Cd3F2Br3Cl (Fmm2)

Cd3F2Br3Cl was built from Cd3F2Br4 (I4/mmm; itself a randomly generated crystal) by replacing 25% of the Br by Cl in an ordered pattern.

Our DFT code relaxed the cell in PBEsol, with our DFT code's soft PAW datasets, plane waves to 420 eV, Gaussian smearing of 0.02 eV. That geometry also served for the hybrid HSE06@PBE (GPAW). A copy was also relaxed with the machine-learned potential SevenNet-0.

Computing times, on virtual CPUs of a shared Intel Xeon (Granite Rapids) server
Method | k-points | One run
PBEsol (our DFT code) | 4×4×4 | 1.7 min on 1 CPU
HSE06@PBE (GPAW) | 3×3×3 | not given
SevenNet-0 | n/a | under 1 s on 1 CPU
One run is the wall time to compute the 9-atom cell from scratch, at fixed geometry with those k-points, plus any analysis of its bands, orbitals and charges, which differs between methods.

The formation energy's elemental references include the Br2 molecule.

Property | Method and value
Band gap (eV) | PBEsol gives 1.93, HSE06@PBE gives 3.21
Formation energy (eV/atom) | PBEsol gives −1.264, SevenNet-0 gives −1.286
Volume per atom (Å³) | PBEsol gives 28.79, SevenNet-0 gives 30.62
Bulk modulus (GPa) | SevenNet-0 gives 25
Harmonic-mean electron mass (m_e) | PBEsol gives 0.275
Mean electronic permittivity | PBEsol gives 3.28

In PBEsol the gap is direct; the valence edge is mainly Br p; the conduction edge is mainly Cd s.

At 0 K, PBEsol finds a vibration that is very soft or unstable.

The crystal is orthorhombic (Fmm2). Its primitive cell in POSCAR format:
Cd3F2Br3Cl
1.0
3.9783 -3.9783 4.232
-3.9783 3.9783 4.232
-3.8471 -3.8471 -4.232
F Cl Br Cd
2 1 3 3
Direct
0.2554 0.7446 0.5
0.7554 0.2446 0.5
0.7231 0.2769 0
0.2625 0.7375 0
0.7435 0.7396 0.4832
0.2604 0.2565 0.5168
0.4966 0.5034 0
0.5085 0.0055 0.514
0.9945 0.4915 0.486